Relaxed structures from a DFT study of these cases:
- MoF6 adsorbed on a full inhibitor layer of butanal (bound by butanal → C4H7O* + ½ H2; 5.6 per nm²) on bare TiN(100)
- the reaction MoF6 → MoF6* (between the inhibitors) at a full inhibitor layer of butanal (bound by butanal → C4H7O* + ½ H2; 5.6 per nm²) on bare TiN(100)
- the reaction [C4H7O]* + MoF6 → F* + [C4H7O]MoF5* at a full inhibitor layer of butanal (bound by butanal → C4H7O* + ½ H2; 5.6 per nm²) on bare TiN(100)
- MoF6 adsorbed on a full inhibitor layer of butanal (bound by butanal → C4H7O* + ½ H2; 5.6 per nm²), less one molecule per cell, on bare TiN(100)
- the reaction [C4H7O]* + MoF6 → F* + [C4H7O]MoF5* at a full inhibitor layer of butanal (bound by butanal → C4H7O* + ½ H2; 5.6 per nm²), less one molecule per cell, on bare TiN(100)
- the reaction MoF6 → MoF6* (between the inhibitors) at a full inhibitor layer of butanal (bound by butanal → C4H7O* + ½ H2; 5.6 per nm²), less one molecule per cell, on bare TiN(100)

They can include metastable forms and reference structures, such as a clean host or a free molecule. Learned potentials proposed many of the starting structures, and made any amorphous part.

A slab (C36F6H63MoN80O9Ti80, net moment 2 μB), relaxed in r2SCAN+rVV10 with the first 80 atoms held:
275
Lattice="13.3585 0 0 0 13.3585 0 0 0 27.5" pbc="T T F"
N 0 0 6
N 6.679 0 6
Ti 4.676 0.668 6
Ti 11.355 0.668 6
N 2.672 1.336 6
N 9.351 1.336 6
Ti 0.668 2.004 6
Ti 7.347 2.004 6
N 5.343 2.672 6
N 12.023 2.672 6
Ti 3.34 3.34 6
Ti 10.019 3.34 6
N 1.336 4.008 6
N 8.015 4.008 6
Ti 6.011 4.676 6
Ti 12.691 4.676 6
N 4.008 5.343 6
N 10.687 5.343 6
Ti 2.004 6.011 6
Ti 8.683 6.011 6
N 0 6.679 6
N 6.679 6.679 6
Ti 4.676 7.347 6
Ti 11.355 7.347 6
N 2.672 8.015 6
N 9.351 8.015 6
Ti 0.668 8.683 6
Ti 7.347 8.683 6
N 5.343 9.351 6
N 12.023 9.351 6
Ti 3.34 10.019 6
Ti 10.019 10.019 6
N 1.336 10.687 6
N 8.015 10.687 6
Ti 6.011 11.355 6
Ti 12.691 11.355 6
N 4.008 12.023 6
N 10.687 12.023 6
Ti 2.004 12.691 6
Ti 8.683 12.691 6
Ti 0 0 8.112
Ti 6.679 0 8.112
N 4.676 0.668 8.112
N 11.355 0.668 8.112
Ti 2.672 1.336 8.112
Ti 9.351 1.336 8.112
N 0.668 2.004 8.112
N 7.347 2.004 8.112
Ti 5.343 2.672 8.112
Ti 12.023 2.672 8.112
N 3.34 3.34 8.112
N 10.019 3.34 8.112
Ti 1.336 4.008 8.112
Ti 8.015 4.008 8.112
N 6.011 4.676 8.112
N 12.691 4.676 8.112
Ti 4.008 5.343 8.112
Ti 10.687 5.343 8.112
N 2.004 6.011 8.112
N 8.683 6.011 8.112
Ti 0 6.679 8.112
Ti 6.679 6.679 8.112
N 4.676 7.347 8.112
N 11.355 7.347 8.112
Ti 2.672 8.015 8.112
Ti 9.351 8.015 8.112
N 0.668 8.683 8.112
N 7.347 8.683 8.112
Ti 5.343 9.351 8.112
Ti 12.023 9.351 8.112
N 3.34 10.019 8.112
N 10.019 10.019 8.112
Ti 1.336 10.687 8.112
Ti 8.015 10.687 8.112
N 6.011 11.355 8.112
N 12.691 11.355 8.112
Ti 4.008 12.023 8.112
Ti 10.687 12.023 8.112
N 2.004 12.691 8.112
N 8.683 12.691 8.112
N 6.681 0 10.233
Ti 4.673 0.642 10.218
Ti 11.374 0.677 10.221
N 2.671 1.337 10.228
Ti 0.65 1.979 10.214
Ti 7.355 2.03 10.213
N 5.339 2.666 10.243
Ti 10.021 3.345 10.226
Ti 3.344 3.362 10.198
N 1.33 4.003 10.245
Ti 6.019 4.673 10.233
Ti 12.679 4.688 10.22
Ti 2.011 6.013 10.217
Ti 8.702 6.004 10.239
Ti 4.68 7.343 10.231
Ti 11.352 7.356 10.234
Ti 0.639 8.672 10.234
Ti 7.347 8.709 10.233
Ti 3.373 10.035 10.221
Ti 10.024 9.997 10.22
N 1.338 10.676 10.239
Ti 6.003 11.334 10.216
Ti 12.687 11.364 10.227
N 10.684 12.022 10.239
Ti 1.993 12.684 10.223
Ti 8.678 12.676 10.221
N 9.355 1.333 10.251
N 12.023 2.675 10.253
N 8.019 4.013 10.268
N 4.013 5.347 10.259
N 10.69 5.349 10.269
N 0 6.68 10.271
N 6.69 6.684 10.266
N 2.668 8.024 10.261
N 9.346 8.012 10.273
N 5.344 9.344 10.266
N 12.022 9.353 10.267
N 8.017 10.691 10.264
N 4.006 12.023 10.262
N 0 13.352 10.255
Ti 6.673 0.006 12.207
Ti 2.67 1.322 12.203
N 3.314 3.316 12.246
N 12.694 4.67 12.234
Ti 1.335 10.69 12.216
Ti 10.689 12.039 12.222
N 4.675 0.672 12.327
N 11.35 0.665 12.337
Ti 9.343 1.342 12.319
N 0.689 1.979 12.288
N 7.32 1.983 12.285
Ti 5.325 2.671 12.295
N 10.041 3.337 12.281
Ti 1.352 4.008 12.334
N 6.04 4.672 12.317
N 2.025 6.016 12.306
N 8.696 5.984 12.311
Ti 6.674 6.668 12.309
N 4.682 7.323 12.305
N 11.35 7.359 12.325
Ti 2.682 8.008 12.296
N 7.321 8.704 12.267
N 3.322 10.024 12.291
N 10.021 10.037 12.296
N 6.006 11.372 12.302
N 12.698 11.373 12.308
N 2.004 12.686 12.316
N 8.685 12.709 12.314
Ti 12.045 2.65 12.362
Ti 3.993 5.334 12.439
Ti 0.016 6.677 12.401
N 0.676 8.69 12.352
Ti 8.016 3.993 12.459
Ti 10.704 5.333 12.482
Ti 9.358 8.034 12.467
Ti 5.343 9.356 12.485
Ti 12.02 9.359 12.564
Ti 8.012 10.715 12.553
Ti 4.006 12.038 12.566
Ti 0.002 13.354 12.627
F 12.227 2.858 14.286
O 8.189 3.62 14.348
F 1.144 4.089 14.262
O 4.098 4.949 14.292
F 0.025 6.334 14.308
O 8.983 8.033 14.281
O 5.09 9.288 14.33
O 0.031 0.065 14.428
O 10.993 5.296 14.428
H 3.359 7.207 14.398
O 12.051 9.488 14.374
O 7.964 10.828 14.364
O 3.922 12.088 14.389
H 7.9 0.974 14.683
C 9.08 2.729 14.747
C 4.868 3.967 14.735
C 8.904 1.375 14.803
H 7.725 5.729 14.825
H 3.431 2.433 14.851
C 7.849 7.834 14.924
C 4.488 2.683 14.951
H 10.043 3.139 15.049
H 5.9 4.24 14.958
C 7.226 6.647 15.12
C 3.175 8.047 15.069
H 9.884 12.849 15.099
H 11.225 7.207 15.204
C 4.087 9.042 15.151
H 5.31 0.74 15.336
H 0.508 9.746 15.294
H 10.91 0.901 15.388
C 10.708 6.267 15.371
H 7.417 8.73 15.364
H 2.131 12.102 15.4
C 9.9 0.505 15.52
H 1.033 1.489 15.524
Mo 12.854 4.525 15.493
C 12.785 9.755 15.455
H 6.576 11.769 15.536
C 3.216 12.107 15.523
C 0.355 0.639 15.6
C 7.486 11.165 15.561
C 5.365 1.759 15.738
H 6.402 2.097 15.657
H 5.181 6.249 15.68
H 1.219 7.545 15.802
H 4.023 9.74 15.987
C 6.119 6.565 16.133
C 2.208 7.796 16.186
C 9.955 6.045 16.441
H 2.804 5.736 16.543
H 5.928 7.568 16.527
F 0.73 3.547 16.565
F 11.563 3.709 16.585
H 9.478 5.081 16.579
H 8.936 10.135 16.638
C 12.265 9.981 16.666
C 8.049 10.762 16.707
C 3.783 12.113 16.735
C 13.234 0.228 16.779
F 13.12 5.913 16.759
H 2.097 8.718 16.768
H 11.183 9.964 16.77
H 4.868 12.111 16.791
H 12.53 12.757 16.78
H 6.783 4.641 16.921
C 9.559 0.438 17.009
C 2.673 6.664 17.105
H 8.508 0.181 17.152
C 4.948 1.755 17.211
H 3.893 1.497 17.314
C 6.46 5.619 17.288
H 10.481 7.904 17.301
H 9.746 1.407 17.474
C 9.816 7.063 17.519
H 8.794 7.467 17.528
H 10.162 13.044 17.521
H 5.096 2.746 17.645
H 3.626 6.918 17.576
H 0.784 10.277 17.596
H 5.534 1.033 17.786
H 1.956 12.069 17.788
H 1.033 1.602 17.905
H 5.588 5.464 17.927
H 7.267 6.014 17.906
H 1.931 6.472 17.88
C 13.098 10.148 17.89
H 6.661 11.745 17.986
C 3.023 12.073 18.013
C 0.262 0.85 18.081
C 7.519 11.07 18.065
H 12.004 2.284 18.255
H 13.232 8.023 18.317
H 6.336 9.26 18.31
H 3.173 9.928 18.375
H 12.812 11.062 18.427
H 8.28 11.608 18.643
H 3.214 12.989 18.587
H 0.702 0.08 18.725
C 12.454 1.484 18.84
C 12.97 8.948 18.834
C 7.126 9.805 18.833
H 11.176 6.119 18.912
C 10.146 6.477 18.891
H 7.982 9.134 18.934
C 3.388 10.87 18.885
H 11.685 0.744 19.071
H 9.495 5.628 19.116
H 4.452 10.875 19.132
H 11.944 8.845 19.194
H 10.017 7.217 19.684
H 0.262 9.065 19.703
H 12.806 1.904 19.784
H 6.77 10.047 19.836
H 2.826 10.882 19.821

A slab (C36F6H63MoN80O9Ti80), relaxed in r2SCAN+rVV10 with the first 80 atoms held:
275
Lattice="13.3585 0 0 0 13.3585 0 0 0 27.5" pbc="T T F"
N 0 0 6
N 6.679 0 6
Ti 4.676 0.668 6
Ti 11.355 0.668 6
N 2.672 1.336 6
N 9.351 1.336 6
Ti 0.668 2.004 6
Ti 7.347 2.004 6
N 5.343 2.672 6
N 12.023 2.672 6
Ti 3.34 3.34 6
Ti 10.019 3.34 6
N 1.336 4.008 6
N 8.015 4.008 6
Ti 6.011 4.676 6
Ti 12.691 4.676 6
N 4.008 5.343 6
N 10.687 5.343 6
Ti 2.004 6.011 6
Ti 8.683 6.011 6
N 0 6.679 6
N 6.679 6.679 6
Ti 4.676 7.347 6
Ti 11.355 7.347 6
N 2.672 8.015 6
N 9.351 8.015 6
Ti 0.668 8.683 6
Ti 7.347 8.683 6
N 5.343 9.351 6
N 12.023 9.351 6
Ti 3.34 10.019 6
Ti 10.019 10.019 6
N 1.336 10.687 6
N 8.015 10.687 6
Ti 6.011 11.355 6
Ti 12.691 11.355 6
N 4.008 12.023 6
N 10.687 12.023 6
Ti 2.004 12.691 6
Ti 8.683 12.691 6
Ti 0 0 8.112
Ti 6.679 0 8.112
N 4.676 0.668 8.112
N 11.355 0.668 8.112
Ti 2.672 1.336 8.112
Ti 9.351 1.336 8.112
N 0.668 2.004 8.112
N 7.347 2.004 8.112
Ti 5.343 2.672 8.112
Ti 12.023 2.672 8.112
N 3.34 3.34 8.112
N 10.019 3.34 8.112
Ti 1.336 4.008 8.112
Ti 8.015 4.008 8.112
N 6.011 4.676 8.112
N 12.691 4.676 8.112
Ti 4.008 5.343 8.112
Ti 10.687 5.343 8.112
N 2.004 6.011 8.112
N 8.683 6.011 8.112
Ti 0 6.679 8.112
Ti 6.679 6.679 8.112
N 4.676 7.347 8.112
N 11.355 7.347 8.112
Ti 2.672 8.015 8.112
Ti 9.351 8.015 8.112
N 0.668 8.683 8.112
N 7.347 8.683 8.112
Ti 5.343 9.351 8.112
Ti 12.023 9.351 8.112
N 3.34 10.019 8.112
N 10.019 10.019 8.112
Ti 1.336 10.687 8.112
Ti 8.015 10.687 8.112
N 6.011 11.355 8.112
N 12.691 11.355 8.112
Ti 4.008 12.023 8.112
Ti 10.687 12.023 8.112
N 2.004 12.691 8.112
N 8.683 12.691 8.112
Ti 4.673 0.641 10.22
Ti 11.378 0.681 10.228
N 2.67 1.336 10.227
N 9.357 1.331 10.246
Ti 0.646 1.989 10.219
Ti 7.357 2.026 10.206
N 5.337 2.663 10.242
Ti 10.02 3.336 10.229
Ti 3.333 3.364 10.192
N 1.336 4.003 10.244
Ti 6.019 4.668 10.225
Ti 12.704 4.681 10.217
N 10.692 5.349 10.248
Ti 2.004 6.012 10.217
Ti 8.689 6.008 10.226
Ti 4.672 7.346 10.23
Ti 11.358 7.365 10.235
Ti 0.646 8.667 10.243
Ti 7.349 8.712 10.228
Ti 3.369 10.033 10.225
Ti 10.023 10 10.22
N 1.337 10.676 10.241
Ti 6.002 11.334 10.217
Ti 12.686 11.362 10.233
N 10.686 12.025 10.243
Ti 1.992 12.683 10.225
Ti 8.681 12.678 10.225
N 6.681 13.357 10.232
N 12.022 2.678 10.272
N 8.019 4.01 10.263
N 4.012 5.348 10.258
N 0 6.68 10.283
N 6.684 6.685 10.257
N 2.666 8.021 10.271
N 9.346 8.013 10.268
N 5.343 9.344 10.267
N 12.024 9.355 10.271
N 8.017 10.692 10.265
N 4.005 12.022 10.263
N 0 13.356 10.26
Ti 6.673 0.004 12.207
Ti 2.676 1.318 12.2
N 3.337 3.315 12.216
N 12.713 4.671 12.225
Ti 1.332 10.698 12.22
Ti 10.689 12.036 12.227
N 4.674 0.671 12.332
N 11.349 0.678 12.348
Ti 9.349 1.347 12.314
N 0.677 1.988 12.295
N 7.319 1.98 12.273
Ti 5.331 2.667 12.292
N 10.034 3.342 12.283
N 6.043 4.668 12.306
Ti 10.661 5.341 12.332
N 2.018 6.014 12.318
N 8.677 5.986 12.299
Ti 6.687 6.663 12.286
N 4.682 7.322 12.295
N 11.347 7.361 12.323
Ti 2.676 8.015 12.324
N 7.324 8.7 12.276
N 3.323 10.026 12.292
N 10.019 10.038 12.297
N 6.005 11.37 12.305
N 12.698 11.376 12.324
N 2.004 12.688 12.318
N 8.685 12.707 12.312
Ti 12.05 2.696 12.411
Ti 4.006 5.335 12.43
Ti 0.009 6.643 12.448
N 0.676 8.683 12.361
Ti 1.364 3.996 12.461
Ti 8.003 3.986 12.459
Ti 9.352 8.043 12.458
Ti 5.349 9.349 12.473
Ti 13.354 0.013 12.623
Ti 12.024 9.346 12.558
Ti 8.012 10.716 12.552
Ti 4.004 12.036 12.576
F 1.509 3.878 14.228
F 12.156 3.125 14.334
O 8.147 3.572 14.344
O 4.16 4.97 14.28
F 13.257 6.222 14.338
O 9.022 7.993 14.286
O 5.085 9.266 14.333
O 0.046 0.134 14.428
O 10.783 5.331 14.38
H 3.424 7.124 14.409
O 12.034 9.452 14.382
O 7.97 10.829 14.364
O 3.909 12.081 14.401
H 7.85 0.898 14.728
C 9.035 2.658 14.706
C 4.902 3.978 14.744
C 8.854 1.309 14.804
H 3.447 2.461 14.8
C 4.503 2.694 14.933
H 10.021 3.04 14.95
H 7.761 5.707 14.921
H 5.927 4.24 15.01
C 7.898 7.816 14.963
C 3.138 8.01 14.974
H 11.181 7.31 15.054
C 4.018 9.039 15.069
H 9.867 12.795 15.074
C 7.284 6.639 15.213
H 5.301 0.742 15.327
H 10.895 0.861 15.286
H 0.752 1.854 15.317
C 10.796 6.336 15.322
H 0.374 10.176 15.287
H 7.464 8.73 15.362
H 2.161 12.386 15.441
C 9.897 0.458 15.478
C 0.327 0.872 15.521
C 12.697 9.864 15.463
H 6.585 11.773 15.537
C 3.227 12.174 15.548
H 1.137 7.529 15.609
C 7.497 11.172 15.56
C 5.343 1.755 15.743
H 6.384 2.089 15.711
Mo 12.174 4.811 15.78
H 5.241 6.222 15.768
H 3.848 9.787 15.844
C 2.1 7.804 16.038
C 6.164 6.592 16.212
F 0.403 4.021 16.414
H 9.582 5.06 16.51
H 2.673 5.762 16.492
C 10.299 5.876 16.543
H 5.943 7.613 16.538
H 1.948 8.749 16.572
H 8.968 10.168 16.626
F 11.244 3.412 16.684
C 12.177 9.881 16.694
C 8.071 10.78 16.703
C 3.796 12.006 16.747
C 0.085 0.444 16.764
H 11.149 9.549 16.82
H 4.862 11.792 16.778
H 12.971 12.829 16.888
C 9.653 0.411 16.987
F 12.879 6.106 16.97
C 2.534 6.709 17.017
H 6.819 4.722 17.117
H 8.624 0.119 17.203
C 4.863 1.73 17.196
H 3.804 1.471 17.25
H 9.833 1.398 17.416
C 6.525 5.731 17.423
H 3.476 6.98 17.502
H 10.32 13.053 17.471
H 0.6 10.579 17.595
H 0.804 2.217 17.678
H 4.994 2.713 17.652
H 11.136 7.41 17.745
H 5.423 0.996 17.781
H 1.772 6.546 17.779
C 10.31 6.701 17.785
H 9.382 7.292 17.792
C 12.959 10.259 17.905
H 2.009 12.228 17.861
C 0.421 1.241 17.982
H 7.364 6.16 17.976
H 6.696 11.757 18.006
C 3.068 12.039 18.046
H 5.676 5.64 18.104
C 7.543 11.066 18.067
H 6.321 9.28 18.253
H 2.852 9.885 18.315
H 0.145 8.227 18.45
H 12.498 11.123 18.402
H 1.227 0.739 18.532
H 11.812 2.009 18.46
H 8.311 11.575 18.662
H 3.431 12.879 18.651
H 7.968 9.085 18.848
C 7.129 9.782 18.79
C 12.596 1.422 18.934
C 13.073 9.114 18.915
C 3.246 10.751 18.852
C 10.398 5.854 19.049
H 9.587 5.122 19.087
H 11.342 5.307 19.074
H 4.302 10.561 19.054
H 12.173 0.457 19.228
H 12.09 8.839 19.304
H 12.913 1.939 19.842
H 0.338 9.404 19.763
H 6.792 9.987 19.808
H 2.728 10.817 19.811
H 10.337 6.475 19.944

A slab (C36F6H63MoN80O9Ti80), relaxed in r2SCAN+rVV10 with the first 80 atoms held:
275
Lattice="13.3585 0 0 0 13.3585 0 0 0 27.5" pbc="T T F"
N 0 0 6
N 6.679 0 6
Ti 4.676 0.668 6
Ti 11.355 0.668 6
N 2.672 1.336 6
N 9.351 1.336 6
Ti 0.668 2.004 6
Ti 7.347 2.004 6
N 5.343 2.672 6
N 12.023 2.672 6
Ti 3.34 3.34 6
Ti 10.019 3.34 6
N 1.336 4.008 6
N 8.015 4.008 6
Ti 6.011 4.676 6
Ti 12.691 4.676 6
N 4.008 5.343 6
N 10.687 5.343 6
Ti 2.004 6.011 6
Ti 8.683 6.011 6
N 0 6.679 6
N 6.679 6.679 6
Ti 4.676 7.347 6
Ti 11.355 7.347 6
N 2.672 8.015 6
N 9.351 8.015 6
Ti 0.668 8.683 6
Ti 7.347 8.683 6
N 5.343 9.351 6
N 12.023 9.351 6
Ti 3.34 10.019 6
Ti 10.019 10.019 6
N 1.336 10.687 6
N 8.015 10.687 6
Ti 6.011 11.355 6
Ti 12.691 11.355 6
N 4.008 12.023 6
N 10.687 12.023 6
Ti 2.004 12.691 6
Ti 8.683 12.691 6
Ti 0 0 8.112
Ti 6.679 0 8.112
N 4.676 0.668 8.112
N 11.355 0.668 8.112
Ti 2.672 1.336 8.112
Ti 9.351 1.336 8.112
N 0.668 2.004 8.112
N 7.347 2.004 8.112
Ti 5.343 2.672 8.112
Ti 12.023 2.672 8.112
N 3.34 3.34 8.112
N 10.019 3.34 8.112
Ti 1.336 4.008 8.112
Ti 8.015 4.008 8.112
N 6.011 4.676 8.112
N 12.691 4.676 8.112
Ti 4.008 5.343 8.112
Ti 10.687 5.343 8.112
N 2.004 6.011 8.112
N 8.683 6.011 8.112
Ti 0 6.679 8.112
Ti 6.679 6.679 8.112
N 4.676 7.347 8.112
N 11.355 7.347 8.112
Ti 2.672 8.015 8.112
Ti 9.351 8.015 8.112
N 0.668 8.683 8.112
N 7.347 8.683 8.112
Ti 5.343 9.351 8.112
Ti 12.023 9.351 8.112
N 3.34 10.019 8.112
N 10.019 10.019 8.112
Ti 1.336 10.687 8.112
Ti 8.015 10.687 8.112
N 6.011 11.355 8.112
N 12.691 11.355 8.112
Ti 4.008 12.023 8.112
Ti 10.687 12.023 8.112
N 2.004 12.691 8.112
N 8.683 12.691 8.112
Ti 4.67 0.646 10.206
Ti 11.372 0.675 10.221
N 2.672 1.335 10.228
Ti 0.666 1.992 10.223
Ti 7.342 2.023 10.207
N 5.347 2.665 10.244
N 12.023 2.678 10.23
Ti 3.366 3.349 10.2
Ti 10.011 3.36 10.226
N 1.338 4.004 10.246
Ti 6.006 4.673 10.225
Ti 12.68 4.685 10.216
Ti 2.029 6.006 10.222
Ti 8.692 6.025 10.25
N 13.357 6.682 10.245
Ti 4.686 7.341 10.241
Ti 11.32 7.358 10.23
Ti 0.65 8.688 10.222
Ti 7.358 8.684 10.245
Ti 3.367 10.027 10.217
Ti 10.016 9.986 10.236
N 1.336 10.682 10.231
Ti 6.012 11.326 10.218
Ti 12.68 11.365 10.222
N 10.682 12.019 10.239
Ti 1.988 12.687 10.214
Ti 8.686 12.676 10.221
N 6.683 13.352 10.227
N 13.357 0 10.258
N 9.354 1.339 10.257
N 8.013 4.018 10.251
N 4.012 5.347 10.266
N 10.687 5.351 10.267
N 6.685 6.675 10.297
N 2.673 8.021 10.259
N 9.341 8.013 10.282
N 5.351 9.338 10.278
N 12.019 9.353 10.265
N 8.019 10.683 10.272
N 4.008 12.021 10.252
Ti 6.688 0.002 12.197
Ti 2.662 1.321 12.211
Ti 12.042 2.671 12.219
N 3.347 3.304 12.24
Ti 0.009 6.683 12.22
Ti 1.323 10.698 12.208
Ti 10.692 12.049 12.221
N 4.674 0.657 12.262
N 11.349 0.681 12.345
Ti 9.35 1.357 12.308
N 0.671 1.999 12.339
N 7.349 1.978 12.281
N 10.043 3.354 12.301
Ti 1.347 4.003 12.3
Ti 8.003 3.987 12.328
N 5.995 4.645 12.311
N 12.73 4.67 12.314
N 1.977 6.035 12.297
N 8.687 5.996 12.318
N 4.669 7.317 12.321
N 11.365 7.353 12.306
Ti 2.67 8.022 12.323
N 0.673 8.688 12.344
N 7.329 8.678 12.341
N 10.024 10.041 12.316
N 3.319 10.054 12.274
N 6.015 11.366 12.298
N 12.691 11.368 12.301
N 1.992 12.69 12.298
N 8.692 12.72 12.317
Ti 4.005 5.322 12.449
Ti 6.661 6.642 12.425
Ti 5.357 9.359 12.447
Ti 5.338 2.645 12.476
Ti 10.701 5.344 12.525
Ti 12.031 9.351 12.536
Ti 8.029 10.707 12.547
Ti 4 12.029 12.521
Ti 13.351 0.006 12.558
Ti 9.325 8.012 12.64
F 5.352 2.489 14.255
O 3.567 5.147 14.295
O 10.935 5.403 14.34
O 4.994 9.318 14.331
O 4.014 12.275 14.345
O 8 3.654 14.442
F 6.724 6.234 14.426
O 9.223 8.05 14.427
O 12.014 9.454 14.369
O 7.985 10.912 14.354
O 0.007 13.254 14.4
H 2.656 2.707 14.729
C 2.377 4.784 14.725
C 9.078 2.911 14.794
H 3.456 7.167 14.792
C 3.783 9.252 14.826
C 1.928 3.507 14.853
C 2.996 8.144 14.924
H 8.228 0.977 14.964
C 9.135 1.576 14.961
H 9.969 3.517 14.954
H 1.705 5.602 15.014
H 5.538 0.071 15.102
H 11.276 1.506 15.107
H 11.657 7.156 15.134
H 10.34 10.376 15.129
H 0.535 11.412 15.146
H 0.261 2.223 15.173
H 6.875 8.687 15.217
H 3.381 10.215 15.165
C 4.468 13.226 15.178
H 13.237 3.944 15.274
C 11.478 6.099 15.345
H 10.521 13.31 15.294
H 0.946 7.589 15.371
C 11.331 9.991 15.383
H 6.245 11.212 15.379
C 7.311 11.436 15.383
C 0.365 12.461 15.413
C 0.628 3.189 15.533
C 10.406 1.01 15.552
H 1.327 9.266 15.637
C 8.825 8.212 15.707
C 1.735 8.254 15.742
F 5.384 4.343 15.875
Mo 7.138 4.823 15.909
C 3.72 0.549 16.048
C 7.575 8.552 16.029
H 2.657 0.326 16.103
F 8.832 5.529 16.055
H 8.967 12.283 16.312
H 9.611 8.021 16.431
C 7.892 12.144 16.357
C 11.728 5.557 16.541
C 11.806 10.034 16.631
H 11.47 4.51 16.689
C 0.524 12.896 16.668
H 5.358 1.701 16.765
H 3.845 2.554 16.757
H 12.788 9.608 16.817
H 0.329 0.588 16.861
C 4.291 1.576 16.968
C 10.452 1.197 17.07
C 0.782 3.148 17.056
F 7.521 3.429 17.111
C 2.016 7.962 17.217
H 10.42 2.261 17.316
F 6.668 5.971 17.327
H 2.395 6.944 17.349
H 1.536 2.417 17.355
H 1.104 4.122 17.431
C 7.027 8.769 17.397
H 6.099 12.471 17.443
H 7.21 0.468 17.47
H 11.362 0.763 17.488
H 13.197 2.888 17.544
H 12.284 7.371 17.484
H 6.113 8.174 17.486
H 6.699 9.815 17.465
C 7.16 12.729 17.517
H 9.593 0.735 17.556
H 2.782 8.644 17.593
H 10.013 10.677 17.569
C 12.222 6.306 17.728
H 0.82 11.024 17.659
H 1.121 8.073 17.831
C 11.087 10.66 17.777
C 1.06 12.082 17.803
H 2.158 12.14 17.797
H 11.393 11.711 17.867
H 13.236 5.984 17.992
C 4.069 1.24 18.443
H 8.256 7.393 18.508
C 7.96 8.441 18.549
H 8.86 9.057 18.523
H 4.537 0.289 18.707
H 3.004 1.153 18.674
H 10.299 6.434 18.731
C 11.313 6.09 18.94
C 7.717 12.28 18.87
H 7.632 11.2 18.995
H 8.775 12.539 18.966
H 4.489 2.017 19.085
H 11.033 8.911 19.063
C 11.363 9.95 19.099
H 11.254 5.028 19.191
H 12.84 12.498 19.248
C 0.567 12.568 19.163
H 0.841 0.256 19.316
H 12.433 9.951 19.322
H 7.468 8.613 19.508
H 7.182 12.765 19.688
H 11.688 6.622 19.816
H 10.847 10.439 19.928
H 1.008 11.988 19.974
